Relaxed surfaces of FeCo5Al4 (P4/mmm)

Miller indices refer to the conventional cell with roughly a = 2.9 Å, c = 14.3 Å. A slab's termination, or an adsorbate's site, needn't be the most stable one. Unless it was free, the lattice is the bulk crystal's, which may come from another functional.

A (110) slab (20 Al, 25 Co and 5 Fe atoms, net moment 23.6 μB), relaxed in RPBE:
50
Lattice="4.0645 0 0 0 14.4337 0 0 0 22.269" pbc="T T F"
Al 0 2.879 6.958
Al 0 5.775 6.993
Al 0 8.659 6.993
Al 0 11.554 6.958
Fe 0 0 7.069
Co 2.032 1.419 7.147
Co 2.032 4.321 7.112
Co 2.032 7.217 7.123
Co 2.032 10.113 7.112
Co 2.032 13.015 7.147
Fe 2.032 0 9.074
Co 0 1.395 9.097
Al 2.032 2.9 9.099
Co 0 4.32 9.122
Al 2.032 5.774 9.084
Co 0 7.217 9.128
Al 2.032 8.66 9.084
Co 0 10.113 9.122
Al 2.032 11.534 9.099
Co 0 13.039 9.097
Fe 0 0 11.134
Co 2.032 1.397 11.134
Al 0 2.88 11.134
Co 2.032 4.332 11.134
Al 0 5.772 11.134
Co 2.032 7.217 11.134
Al 0 8.662 11.134
Co 2.032 10.102 11.134
Al 0 11.553 11.134
Co 2.032 13.036 11.134
Co 0 4.32 13.147
Co 0 7.217 13.141
Co 0 10.113 13.147
Fe 2.032 0 13.195
Co 0 1.395 13.172
Al 2.032 2.9 13.17
Al 2.032 5.774 13.185
Al 2.032 8.66 13.185
Al 2.032 11.534 13.17
Co 0 13.039 13.172
Co 2.032 1.419 15.122
Co 2.032 7.217 15.146
Co 2.032 13.015 15.122
Fe 0 0 15.2
Co 2.032 4.321 15.157
Co 2.032 10.113 15.157
Al 0 2.879 15.311
Al 0 5.775 15.276
Al 0 8.659 15.276
Al 0 11.554 15.311

A (110) slab with H added as an adsorbate (40 Al, 50 Co, 10 Fe and 1 H atoms, net moment 47.6 μB), relaxed in RPBE with the first 60 atoms held:
101
Lattice="8.129 0 0 0 14.4337 0 0 0 22.269" pbc="T T F"
Al 0 2.879 5.708
Al 4.064 2.879 5.708
Al 0 5.775 5.743
Al 4.064 5.775 5.743
Al 0 8.659 5.743
Al 4.064 8.659 5.743
Al 0 11.554 5.708
Al 4.064 11.554 5.708
Fe 0 0 5.819
Fe 4.064 0 5.819
Co 2.032 1.419 5.897
Co 6.097 1.419 5.897
Co 2.032 4.321 5.862
Co 6.097 4.321 5.862
Co 2.032 7.217 5.873
Co 6.097 7.217 5.873
Co 2.032 10.113 5.862
Co 6.097 10.113 5.862
Co 2.032 13.015 5.897
Co 6.097 13.015 5.897
Fe 2.032 0 7.824
Fe 6.097 0 7.824
Co 0 1.395 7.847
Co 4.064 1.395 7.847
Al 2.032 2.9 7.849
Al 6.097 2.9 7.849
Al 2.032 5.774 7.834
Al 6.097 5.774 7.834
Al 2.032 8.66 7.834
Al 6.097 8.66 7.834
Al 2.032 11.534 7.849
Al 6.097 11.534 7.849
Co 0 13.039 7.847
Co 4.064 13.039 7.847
Co 0 4.32 7.872
Co 4.064 4.32 7.872
Co 0 7.217 7.878
Co 4.064 7.217 7.878
Co 0 10.113 7.872
Co 4.064 10.113 7.872
Fe 0 0 9.884
Fe 4.064 0 9.884
Co 2.032 1.397 9.884
Co 6.097 1.397 9.884
Al 0 2.88 9.884
Al 4.064 2.88 9.884
Co 2.032 4.332 9.884
Co 6.097 4.332 9.884
Al 0 5.772 9.884
Al 4.064 5.772 9.884
Co 2.032 7.217 9.884
Co 6.097 7.217 9.884
Al 0 8.662 9.884
Al 4.064 8.662 9.884
Co 2.032 10.102 9.884
Co 6.097 10.102 9.884
Al 0 11.553 9.884
Al 4.064 11.553 9.884
Co 2.032 13.036 9.884
Co 6.097 13.036 9.884
Fe 2.032 0.001 11.947
Fe 6.096 0.003 11.948
Co 0.002 1.396 11.922
Co 4.062 1.397 11.923
Al 2.033 2.906 11.925
Al 6.097 2.894 11.913
Co 0.001 4.323 11.898
Co 4.064 4.324 11.898
Al 2.031 5.774 11.901
Al 6.098 5.773 11.927
Co 0 7.215 11.895
Co 4.064 7.213 11.896
Al 2.033 8.655 11.94
Al 6.096 8.664 11.928
Co 0.002 10.112 11.897
Co 4.062 10.112 11.898
Al 2.032 11.534 11.92
Al 6.096 11.533 11.923
Co 4.065 13.04 11.923
Co 8.128 13.04 11.923
Fe 4.064 0.005 13.949
Fe 8.128 0.006 13.949
Co 2.032 1.431 13.873
Co 6.096 1.431 13.873
Co 6.094 4.304 13.893
Co 2.026 4.4 13.904
Co 2.027 7.141 13.902
Co 6.094 7.23 13.886
Co 2.032 10.106 13.909
Co 6.096 10.097 13.905
Co 2.032 13.013 13.874
Co 6.096 13.017 13.875
Al 4.114 5.771 14.015
Al 8.079 5.771 14.015
Al 0.012 8.644 14.03
Al 4.05 8.643 14.029
Al 0.013 2.898 14.064
Al 4.049 2.899 14.064
Al 4.07 11.549 14.058
Al 8.123 11.548 14.058
H 2.232 5.769 14.892

A (110) slab with H added as an adsorbate (40 Al, 50 Co, 10 Fe and 1 H atoms, net moment 47.3 μB), relaxed in RPBE with the first 60 atoms held:
101
Lattice="8.129 0 0 0 14.4337 0 0 0 22.269" pbc="T T F"
Al 0 2.879 5.708
Al 4.064 2.879 5.708
Al 0 5.775 5.743
Al 4.064 5.775 5.743
Al 0 8.659 5.743
Al 4.064 8.659 5.743
Al 0 11.554 5.708
Al 4.064 11.554 5.708
Fe 0 0 5.819
Fe 4.064 0 5.819
Co 2.032 1.419 5.897
Co 6.097 1.419 5.897
Co 2.032 4.321 5.862
Co 6.097 4.321 5.862
Co 2.032 7.217 5.873
Co 6.097 7.217 5.873
Co 2.032 10.113 5.862
Co 6.097 10.113 5.862
Co 2.032 13.015 5.897
Co 6.097 13.015 5.897
Fe 2.032 0 7.824
Fe 6.097 0 7.824
Co 0 1.395 7.847
Co 4.064 1.395 7.847
Al 2.032 2.9 7.849
Al 6.097 2.9 7.849
Al 2.032 5.774 7.834
Al 6.097 5.774 7.834
Al 2.032 8.66 7.834
Al 6.097 8.66 7.834
Al 2.032 11.534 7.849
Al 6.097 11.534 7.849
Co 0 13.039 7.847
Co 4.064 13.039 7.847
Co 0 4.32 7.872
Co 4.064 4.32 7.872
Co 0 7.217 7.878
Co 4.064 7.217 7.878
Co 0 10.113 7.872
Co 4.064 10.113 7.872
Fe 0 0 9.884
Fe 4.064 0 9.884
Co 2.032 1.397 9.884
Co 6.097 1.397 9.884
Al 0 2.88 9.884
Al 4.064 2.88 9.884
Co 2.032 4.332 9.884
Co 6.097 4.332 9.884
Al 0 5.772 9.884
Al 4.064 5.772 9.884
Co 2.032 7.217 9.884
Co 6.097 7.217 9.884
Al 0 8.662 9.884
Al 4.064 8.662 9.884
Co 2.032 10.102 9.884
Co 6.097 10.102 9.884
Al 0 11.553 9.884
Al 4.064 11.553 9.884
Co 2.032 13.036 9.884
Co 6.097 13.036 9.884
Fe 2.034 0 11.927
Fe 6.1 0 11.945
Co 4.065 1.394 11.922
Co 8.127 1.393 11.924
Al 2.033 2.89 11.926
Al 6.096 2.899 11.916
Co 0.001 4.321 11.895
Co 4.064 4.324 11.894
Al 2.032 5.772 11.933
Al 6.097 5.773 11.936
Co 0 7.217 11.892
Co 4.065 7.217 11.893
Al 2.032 8.661 11.933
Al 6.097 8.661 11.936
Co 0.001 10.113 11.895
Co 4.064 10.11 11.894
Al 2.033 11.543 11.926
Al 6.096 11.534 11.916
Co 4.065 13.039 11.922
Co 8.127 13.041 11.924
Co 2.033 1.394 13.903
Co 6.094 1.421 13.865
Co 2.031 4.312 13.901
Co 6.097 4.31 13.905
Co 2.033 7.217 13.896
Co 6.097 7.217 13.898
Co 2.031 10.122 13.901
Co 6.097 10.124 13.904
Co 2.033 13.04 13.903
Co 6.094 13.012 13.865
Fe 4.089 0 13.966
Fe 8.112 0 13.98
Al 4.066 5.77 14.023
Al 8.126 5.77 14.023
Al 4.066 8.664 14.023
Al 8.126 8.663 14.023
Al 0.007 2.866 14.061
Al 4.056 2.873 14.057
Al 0.007 11.568 14.061
Al 4.056 11.561 14.057
H 1.671 0 14.855

A (110) slab with S added as an adsorbate (40 Al, 50 Co, 10 Fe and 1 S atoms, net moment 47.9 μB), relaxed in RPBE with the first 60 atoms held:
101
Lattice="8.129 0 0 0 14.4337 0 0 0 22.269" pbc="T T F"
Al 0 2.879 5.708
Al 4.064 2.879 5.708
Al 0 5.775 5.743
Al 4.064 5.775 5.743
Al 0 8.659 5.743
Al 4.064 8.659 5.743
Al 0 11.554 5.708
Al 4.064 11.554 5.708
Fe 0 0 5.819
Fe 4.064 0 5.819
Co 2.032 1.419 5.897
Co 6.097 1.419 5.897
Co 2.032 4.321 5.862
Co 6.097 4.321 5.862
Co 2.032 7.217 5.873
Co 6.097 7.217 5.873
Co 2.032 10.113 5.862
Co 6.097 10.113 5.862
Co 2.032 13.015 5.897
Co 6.097 13.015 5.897
Fe 2.032 0 7.824
Fe 6.097 0 7.824
Co 0 1.395 7.847
Co 4.064 1.395 7.847
Al 2.032 2.9 7.849
Al 6.097 2.9 7.849
Al 2.032 5.774 7.834
Al 6.097 5.774 7.834
Al 2.032 8.66 7.834
Al 6.097 8.66 7.834
Al 2.032 11.534 7.849
Al 6.097 11.534 7.849
Co 0 13.039 7.847
Co 4.064 13.039 7.847
Co 0 4.32 7.872
Co 4.064 4.32 7.872
Co 0 7.217 7.878
Co 4.064 7.217 7.878
Co 0 10.113 7.872
Co 4.064 10.113 7.872
Fe 0 0 9.884
Fe 4.064 0 9.884
Co 2.032 1.397 9.884
Co 6.097 1.397 9.884
Al 0 2.88 9.884
Al 4.064 2.88 9.884
Co 2.032 4.332 9.884
Co 6.097 4.332 9.884
Al 0 5.772 9.884
Al 4.064 5.772 9.884
Co 2.032 7.217 9.884
Co 6.097 7.217 9.884
Al 0 8.662 9.884
Al 4.064 8.662 9.884
Co 2.032 10.102 9.884
Co 6.097 10.102 9.884
Al 0 11.553 9.884
Al 4.064 11.553 9.884
Co 2.032 13.036 9.884
Co 6.097 13.036 9.884
Fe 2.032 0 11.922
Co 0.01 1.39 11.939
Co 4.054 1.391 11.939
Al 2.032 2.906 11.899
Al 6.097 2.891 11.92
Co 4.068 4.328 11.892
Co 8.125 4.329 11.892
Al 2.032 5.777 11.927
Al 6.096 5.777 11.929
Co 0 7.217 11.891
Co 4.065 7.217 11.891
Al 2.032 8.657 11.927
Al 6.096 8.656 11.929
Co 4.068 10.105 11.892
Co 8.125 10.104 11.892
Al 2.032 11.528 11.899
Al 6.097 11.543 11.92
Co 0.01 13.043 11.939
Co 4.054 13.043 11.939
Fe 6.096 0 11.956
Co 6.098 1.396 13.875
Co 2.033 1.472 13.903
Co 2.032 4.317 13.878
Co 6.097 4.331 13.896
Co 2.033 7.217 13.891
Co 6.097 7.217 13.896
Co 2.032 10.117 13.878
Co 6.097 10.103 13.896
Co 2.033 12.962 13.903
Co 6.098 13.038 13.875
Fe 0.005 0 14.048
Fe 4.061 0 14.046
Al 4.081 2.889 14.041
Al 8.114 2.889 14.041
Al 0.002 5.774 14.023
Al 4.063 5.773 14.023
Al 0.002 8.66 14.023
Al 4.063 8.66 14.023
Al 4.081 11.544 14.041
Al 8.114 11.544 14.041
S 2.028 0 15.517

A (110) slab (40 Al, 50 Co and 10 Fe atoms, net moment 47.2 μB), relaxed in RPBE with the first 60 atoms held:
100
Lattice="8.129 0 0 0 14.4337 0 0 0 22.269" pbc="T T F"
Al 0 2.879 5.708
Al 4.064 2.879 5.708
Al 0 5.775 5.743
Al 4.064 5.775 5.743
Al 0 8.659 5.743
Al 4.064 8.659 5.743
Al 0 11.554 5.708
Al 4.064 11.554 5.708
Fe 0 0 5.819
Fe 4.064 0 5.819
Co 2.032 1.419 5.897
Co 6.097 1.419 5.897
Co 2.032 4.321 5.862
Co 6.097 4.321 5.862
Co 2.032 7.217 5.873
Co 6.097 7.217 5.873
Co 2.032 10.113 5.862
Co 6.097 10.113 5.862
Co 2.032 13.015 5.897
Co 6.097 13.015 5.897
Fe 2.032 0 7.824
Fe 6.097 0 7.824
Co 0 1.395 7.847
Co 4.064 1.395 7.847
Al 2.032 2.9 7.849
Al 6.097 2.9 7.849
Al 2.032 5.774 7.834
Al 6.097 5.774 7.834
Al 2.032 8.66 7.834
Al 6.097 8.66 7.834
Al 2.032 11.534 7.849
Al 6.097 11.534 7.849
Co 0 13.039 7.847
Co 4.064 13.039 7.847
Co 0 4.32 7.872
Co 4.064 4.32 7.872
Co 0 7.217 7.878
Co 4.064 7.217 7.878
Co 0 10.113 7.872
Co 4.064 10.113 7.872
Fe 0 0 9.884
Fe 4.064 0 9.884
Co 2.032 1.397 9.884
Co 6.097 1.397 9.884
Al 0 2.88 9.884
Al 4.064 2.88 9.884
Co 2.032 4.332 9.884
Co 6.097 4.332 9.884
Al 0 5.772 9.884
Al 4.064 5.772 9.884
Co 2.032 7.217 9.884
Co 6.097 7.217 9.884
Al 0 8.662 9.884
Al 4.064 8.662 9.884
Co 2.032 10.102 9.884
Co 6.097 10.102 9.884
Al 0 11.553 9.884
Al 4.064 11.553 9.884
Co 2.032 13.036 9.884
Co 6.097 13.036 9.884
Fe 2.032 0 11.945
Fe 6.097 0 11.945
Co 0 1.394 11.921
Co 4.065 1.394 11.921
Al 2.032 2.898 11.92
Al 6.097 2.899 11.918
Co 0 4.32 11.896
Co 4.064 4.32 11.896
Al 2.032 5.774 11.934
Al 6.097 5.773 11.935
Co 0 7.217 11.892
Co 4.064 7.217 11.892
Al 2.032 8.66 11.934
Al 6.097 8.66 11.935
Co 0 10.113 11.896
Co 4.064 10.113 11.896
Al 2.032 11.536 11.92
Al 6.097 11.535 11.918
Co 0 13.039 11.921
Co 4.065 13.039 11.921
Fe 4.067 0 13.947
Fe 8.127 0 13.947
Co 2.032 1.418 13.871
Co 6.097 1.419 13.87
Co 2.032 4.321 13.908
Co 6.097 4.319 13.907
Co 2.032 7.217 13.895
Co 6.097 7.217 13.898
Co 2.032 10.112 13.908
Co 6.097 10.115 13.907
Co 2.032 13.016 13.871
Co 6.097 13.015 13.87
Al 0 5.775 14.025
Al 4.065 5.775 14.025
Al 0 8.659 14.025
Al 4.065 8.659 14.025
Al 0.001 2.878 14.06
Al 4.064 2.878 14.06
Al 0.001 11.555 14.06
Al 4.064 11.555 14.06

A (110) slab (16 Al, 20 Co and 4 Fe atoms, net moment 18.6 μB), relaxed in RPBE:
40
Lattice="4.0645 0 0 0 14.4337 0 0 0 20.2367" pbc="T T F"
Al 0 2.879 6.96
Al 0 5.779 6.995
Al 0 8.655 6.995
Al 0 11.555 6.96
Fe 0 0 7.084
Co 2.032 4.323 7.11
Co 2.032 7.217 7.127
Co 2.032 10.11 7.11
Co 2.032 1.421 7.152
Co 2.032 13.012 7.152
Fe 2.032 0 9.087
Co 0 1.399 9.1
Al 2.032 2.904 9.101
Co 0 4.325 9.113
Al 2.032 5.773 9.091
Co 0 7.217 9.125
Al 2.032 8.661 9.091
Co 0 10.108 9.113
Al 2.032 11.53 9.101
Co 0 13.035 9.1
Fe 0 0 11.15
Co 2.032 1.399 11.137
Al 0 2.904 11.136
Co 2.032 4.325 11.124
Al 0 5.773 11.145
Co 2.032 7.217 11.112
Al 0 8.661 11.145
Co 2.032 10.108 11.124
Al 0 11.53 11.136
Co 2.032 13.035 11.137
Co 0 1.421 13.085
Co 0 4.323 13.127
Co 0 7.217 13.11
Co 0 10.11 13.127
Co 0 13.012 13.085
Fe 2.032 0 13.153
Al 2.032 5.779 13.242
Al 2.032 8.655 13.242
Al 2.032 2.879 13.277
Al 2.032 11.555 13.277

A (110) slab with H added as an adsorbate (32 Al, 40 Co, 8 Fe and 1 H atoms, net moment 37.9 μB), relaxed in RPBE with the first 40 atoms held:
81
Lattice="8.129 0 0 0 14.4337 0 0 0 20.2367" pbc="T T F"
Al 0 2.879 5.71
Al 4.064 2.879 5.71
Al 0 5.779 5.745
Al 4.064 5.779 5.745
Al 0 8.655 5.745
Al 4.064 8.655 5.745
Al 0 11.555 5.71
Al 4.064 11.555 5.71
Fe 0 0 5.834
Fe 4.064 0 5.834
Co 2.032 1.421 5.902
Co 6.097 1.421 5.902
Co 2.032 4.323 5.86
Co 6.097 4.323 5.86
Co 2.032 7.217 5.877
Co 6.097 7.217 5.877
Co 2.032 10.11 5.86
Co 6.097 10.11 5.86
Co 2.032 13.012 5.902
Co 6.097 13.012 5.902
Fe 2.032 0 7.837
Fe 6.097 0 7.837
Al 2.032 5.773 7.841
Al 6.097 5.773 7.841
Al 2.032 8.661 7.841
Al 6.097 8.661 7.841
Co 0 1.399 7.85
Co 4.064 1.399 7.85
Al 2.032 2.904 7.851
Al 6.097 2.904 7.851
Co 0 4.325 7.863
Co 4.064 4.325 7.863
Co 0 7.217 7.875
Co 4.064 7.217 7.875
Co 0 10.108 7.863
Co 4.064 10.108 7.863
Al 2.032 11.53 7.851
Al 6.097 11.53 7.851
Co 0 13.035 7.85
Co 4.064 13.035 7.85
Fe 0 0.001 9.902
Fe 4.064 0.002 9.903
Co 2.031 1.399 9.887
Co 6.098 1.399 9.887
Al 0 2.909 9.891
Al 4.064 2.9 9.881
Co 2.032 4.328 9.875
Co 6.097 4.328 9.875
Al 0 5.774 9.869
Al 4.064 5.772 9.89
Co 2.032 7.213 9.868
Co 6.097 7.213 9.868
Al 0 8.655 9.901
Al 4.064 8.663 9.892
Co 2.03 10.107 9.875
Co 6.099 10.107 9.875
Al 0 11.53 9.887
Al 4.064 11.53 9.889
Co 2.033 13.037 9.888
Co 6.096 13.037 9.888
Co 0 1.432 11.837
Co 4.064 1.43 11.837
Co 0 13.014 11.839
Co 4.064 13.017 11.84
Fe 2.032 0.006 11.904
Fe 6.097 0.006 11.904
Co 4.064 4.31 11.864
Co 0 4.396 11.877
Co 0 7.147 11.874
Co 4.064 7.227 11.855
Co 0 10.1 11.877
Co 4.064 10.098 11.875
Al 2.02 2.897 12.028
Al 6.109 2.897 12.028
Al 2.075 5.774 11.983
Al 6.054 5.774 11.983
Al 2.021 8.642 11.996
Al 6.108 8.642 11.996
Al 2.036 11.548 12.023
Al 6.093 11.548 12.023
H 0 5.772 12.873

A (110) slab with H added as an adsorbate (32 Al, 40 Co, 8 Fe and 1 H atoms, net moment 37.7 μB), relaxed in RPBE with the first 40 atoms held:
81
Lattice="8.129 0 0 0 14.4337 0 0 0 20.2367" pbc="T T F"
Al 0 2.879 5.71
Al 4.064 2.879 5.71
Al 0 5.779 5.745
Al 4.064 5.779 5.745
Al 0 8.655 5.745
Al 4.064 8.655 5.745
Al 0 11.555 5.71
Al 4.064 11.555 5.71
Fe 0 0 5.834
Fe 4.064 0 5.834
Co 2.032 1.421 5.902
Co 6.097 1.421 5.902
Co 2.032 4.323 5.86
Co 6.097 4.323 5.86
Co 2.032 7.217 5.877
Co 6.097 7.217 5.877
Co 2.032 10.11 5.86
Co 6.097 10.11 5.86
Co 2.032 13.012 5.902
Co 6.097 13.012 5.902
Fe 2.032 0 7.837
Fe 6.097 0 7.837
Al 2.032 5.773 7.841
Al 6.097 5.773 7.841
Al 2.032 8.661 7.841
Al 6.097 8.661 7.841
Co 0 1.399 7.85
Co 4.064 1.399 7.85
Al 2.032 2.904 7.851
Al 6.097 2.904 7.851
Co 0 4.325 7.863
Co 4.064 4.325 7.863
Co 0 7.217 7.875
Co 4.064 7.217 7.875
Co 0 10.108 7.863
Co 4.064 10.108 7.863
Al 2.032 11.53 7.851
Al 6.097 11.53 7.851
Co 0 13.035 7.85
Co 4.064 13.035 7.85
Fe 4.062 0 9.901
Fe 8.127 0 9.884
Co 2.034 1.397 9.889
Co 6.096 1.398 9.887
Al 0 2.895 9.891
Al 4.065 2.903 9.883
Co 2.032 4.326 9.872
Co 6.097 4.329 9.871
Al 0.001 5.772 9.895
Al 4.064 5.773 9.898
Co 2.033 7.217 9.864
Co 6.097 7.217 9.864
Al 0.001 8.661 9.895
Al 4.064 8.661 9.898
Co 2.032 10.108 9.872
Co 6.097 10.105 9.871
Al 0 11.539 9.891
Al 4.065 11.53 9.883
Co 2.034 13.037 9.889
Co 6.096 13.035 9.887
Co 4.068 1.421 11.832
Co 4.068 13.013 11.832
Fe 2.048 0 11.93
Fe 6.076 0 11.919
Co 0 1.401 11.868
Co 0.002 4.315 11.869
Co 4.065 4.313 11.874
Co 0 7.217 11.863
Co 4.065 7.217 11.866
Co 0.002 10.119 11.869
Co 4.065 10.121 11.874
Co 0 13.033 11.868
Al 2.028 2.869 12.026
Al 6.105 2.875 12.023
Al 2.035 5.774 11.99
Al 6.096 5.774 11.99
Al 2.035 8.66 11.99
Al 6.096 8.66 11.99
Al 2.028 11.565 12.026
Al 6.105 11.559 12.023
H 0.358 0 12.812

A (110) slab with OH added as an adsorbate (32 Al, 40 Co, 8 Fe, 1 H and 1 O atoms, net moment 37.2 μB), relaxed in RPBE with the first 40 atoms held:
82
Lattice="8.129 0 0 0 14.4337 0 0 0 20.2367" pbc="T T F"
Al 0 2.879 5.71
Al 4.064 2.879 5.71
Al 0 5.779 5.745
Al 4.064 5.779 5.745
Al 0 8.655 5.745
Al 4.064 8.655 5.745
Al 0 11.555 5.71
Al 4.064 11.555 5.71
Fe 0 0 5.834
Fe 4.064 0 5.834
Co 2.032 1.421 5.902
Co 6.097 1.421 5.902
Co 2.032 4.323 5.86
Co 6.097 4.323 5.86
Co 2.032 7.217 5.877
Co 6.097 7.217 5.877
Co 2.032 10.11 5.86
Co 6.097 10.11 5.86
Co 2.032 13.012 5.902
Co 6.097 13.012 5.902
Fe 2.032 0 7.837
Fe 6.097 0 7.837
Al 2.032 5.773 7.841
Al 6.097 5.773 7.841
Al 2.032 8.661 7.841
Al 6.097 8.661 7.841
Co 0 1.399 7.85
Co 4.064 1.399 7.85
Al 2.032 2.904 7.851
Al 6.097 2.904 7.851
Co 0 4.325 7.863
Co 4.064 4.325 7.863
Co 0 7.217 7.875
Co 4.064 7.217 7.875
Co 0 10.108 7.863
Co 4.064 10.108 7.863
Al 2.032 11.53 7.851
Al 6.097 11.53 7.851
Co 0 13.035 7.85
Co 4.064 13.035 7.85
Co 2.037 1.395 9.886
Co 6.102 1.385 9.88
Al 4.067 2.894 9.884
Al 8.127 2.896 9.878
Co 2.034 4.323 9.929
Co 6.083 4.325 9.888
Al -0.001 5.779 9.886
Al 4.066 5.781 9.891
Co 2.037 7.221 9.868
Co 6.101 7.229 9.86
Al 0.005 8.666 9.894
Al 4.068 8.674 9.884
Co 2.036 10.109 9.875
Co 6.101 10.113 9.874
Al 0.004 11.531 9.884
Al 4.069 11.533 9.885
Co 2.036 13.032 9.884
Co 6.104 13.032 9.883
Fe 0.006 14.429 9.896
Fe 4.068 14.423 9.89
Co 0.015 1.412 11.837
Co 4.08 1.386 11.814
Co 8.069 4.326 11.848
Co 4.074 7.256 11.832
Co 0.01 13.012 11.837
Co 4.072 13.016 11.839
Co 4.166 4.33 11.852
Co 0.02 7.224 11.858
Co 0.009 10.117 11.877
Co 4.074 10.119 11.877
Fe 2.041 14.43 11.906
Fe 6.111 14.42 11.901
Al 6.109 2.837 12.014
Al 2.035 2.854 12.048
Al 2.035 5.801 12.008
Al 6.108 5.822 11.979
Al 2.039 8.669 12
Al 6.113 8.668 11.994
Al 2.042 11.558 12.027
Al 6.105 11.561 12.029
O 2.598 4.343 13.276
H 2.872 4.355 14.21

A (110) slab with OH added as an adsorbate (32 Al, 40 Co, 8 Fe, 1 H and 1 O atoms, net moment 38.1 μB), relaxed in RPBE with the first 40 atoms held:
82
Lattice="8.129 0 0 0 14.4337 0 0 0 20.2367" pbc="T T F"
Al 0 2.879 5.71
Al 4.064 2.879 5.71
Al 0 5.779 5.745
Al 4.064 5.779 5.745
Al 0 8.655 5.745
Al 4.064 8.655 5.745
Al 0 11.555 5.71
Al 4.064 11.555 5.71
Fe 0 0 5.834
Fe 4.064 0 5.834
Co 2.032 1.421 5.902
Co 6.097 1.421 5.902
Co 2.032 4.323 5.86
Co 6.097 4.323 5.86
Co 2.032 7.217 5.877
Co 6.097 7.217 5.877
Co 2.032 10.11 5.86
Co 6.097 10.11 5.86
Co 2.032 13.012 5.902
Co 6.097 13.012 5.902
Fe 2.032 0 7.837
Fe 6.097 0 7.837
Al 2.032 5.773 7.841
Al 6.097 5.773 7.841
Al 2.032 8.661 7.841
Al 6.097 8.661 7.841
Co 0 1.399 7.85
Co 4.064 1.399 7.85
Al 2.032 2.904 7.851
Al 6.097 2.904 7.851
Co 0 4.325 7.863
Co 4.064 4.325 7.863
Co 0 7.217 7.875
Co 4.064 7.217 7.875
Co 0 10.108 7.863
Co 4.064 10.108 7.863
Al 2.032 11.53 7.851
Al 6.097 11.53 7.851
Co 0 13.035 7.85
Co 4.064 13.035 7.85
Fe 4.069 -0.001 9.902
Fe 8.125 -0.001 9.906
Co 2.028 1.396 9.887
Co 6.097 1.395 9.931
Al 0.002 2.897 9.899
Al 4.064 2.904 9.886
Co 2.034 4.335 9.867
Co 6.1 4.333 9.872
Al 0.003 5.786 9.879
Al 4.067 5.779 9.89
Co 2.035 7.222 9.86
Co 6.099 7.218 9.863
Al 0.001 8.663 9.894
Al 4.067 8.661 9.892
Co 2.034 10.105 9.87
Co 6.098 10.105 9.872
Al 0 11.525 9.877
Al 4.066 11.528 9.882
Co 2.032 13.029 9.878
Co 6.096 13.034 9.891
Co 3.996 1.414 11.828
Co 0.011 4.378 11.836
Co 0.013 12.978 11.826
Co 4.069 13 11.832
Co 0.053 1.412 11.866
Co 4.07 4.341 11.865
Co 0.004 7.22 11.858
Co 4.068 7.222 11.858
Co 0.004 10.111 11.876
Co 4.069 10.101 11.871
Fe 2.029 14.411 11.892
Al 2.029 2.917 12.01
Al 6.091 2.961 12.031
Al 2.042 5.796 11.993
Al 6.098 5.797 12.006
Al 2.034 8.656 11.994
Al 6.103 8.655 11.994
Al 2.043 11.534 12.019
Al 6.095 11.541 12.024
Fe 6.101 14.336 11.956
O 6.506 1.54 13.258
H 6.698 1.589 14.211

A (110) slab with OH added as an adsorbate (32 Al, 40 Co, 8 Fe, 1 H and 1 O atoms, net moment 36.8 μB), relaxed in RPBE with the first 40 atoms held:
82
Lattice="8.129 0 0 0 14.4337 0 0 0 20.2367" pbc="T T F"
Al 0 2.879 5.71
Al 4.064 2.879 5.71
Al 0 5.779 5.745
Al 4.064 5.779 5.745
Al 0 8.655 5.745
Al 4.064 8.655 5.745
Al 0 11.555 5.71
Al 4.064 11.555 5.71
Fe 0 0 5.834
Fe 4.064 0 5.834
Co 2.032 1.421 5.902
Co 6.097 1.421 5.902
Co 2.032 4.323 5.86
Co 6.097 4.323 5.86
Co 2.032 7.217 5.877
Co 6.097 7.217 5.877
Co 2.032 10.11 5.86
Co 6.097 10.11 5.86
Co 2.032 13.012 5.902
Co 6.097 13.012 5.902
Fe 2.032 0 7.837
Fe 6.097 0 7.837
Al 2.032 5.773 7.841
Al 6.097 5.773 7.841
Al 2.032 8.661 7.841
Al 6.097 8.661 7.841
Co 0 1.399 7.85
Co 4.064 1.399 7.85
Al 2.032 2.904 7.851
Al 6.097 2.904 7.851
Co 0 4.325 7.863
Co 4.064 4.325 7.863
Co 0 7.217 7.875
Co 4.064 7.217 7.875
Co 0 10.108 7.863
Co 4.064 10.108 7.863
Al 2.032 11.53 7.851
Al 6.097 11.53 7.851
Co 0 13.035 7.85
Co 4.064 13.035 7.85
Co 2.032 1.39 9.882
Co 6.097 1.387 9.88
Al 4.065 2.896 9.883
Al 8.128 2.896 9.883
Co 2.032 4.324 9.935
Co 6.097 4.326 9.887
Al 0.001 5.779 9.89
Al 4.063 5.779 9.89
Co 2.032 7.226 9.864
Co 6.097 7.227 9.859
Al 0 8.671 9.889
Al 4.065 8.671 9.889
Co 2.032 10.109 9.875
Co 6.097 10.113 9.875
Al 0 11.532 9.885
Al 4.064 11.532 9.885
Co 2.032 13.031 9.884
Co 6.097 13.032 9.882
Fe 0 14.425 9.892
Fe 4.064 14.425 9.892
Co 4.066 1.4 11.823
Co 8.127 1.4 11.823
Co 0.003 7.24 11.846
Co 4.061 7.24 11.846
Co 0.002 13.015 11.837
Co 4.063 13.015 11.837
Co 4.141 4.327 11.856
Co 8.053 4.327 11.856
Co 4.065 10.119 11.878
Co 8.128 10.119 11.878
Fe 2.032 14.43 11.904
Fe 6.097 14.42 11.901
Al 2.032 2.833 12.04
Al 6.097 2.832 12.022
Al 2.032 5.821 11.996
Al 6.097 5.824 11.986
Al 2.032 8.672 12
Al 6.097 8.67 11.993
Al 2.032 11.559 12.029
Al 6.097 11.563 12.031
O 2.032 4.348 13.311
H 2.032 4.364 14.287
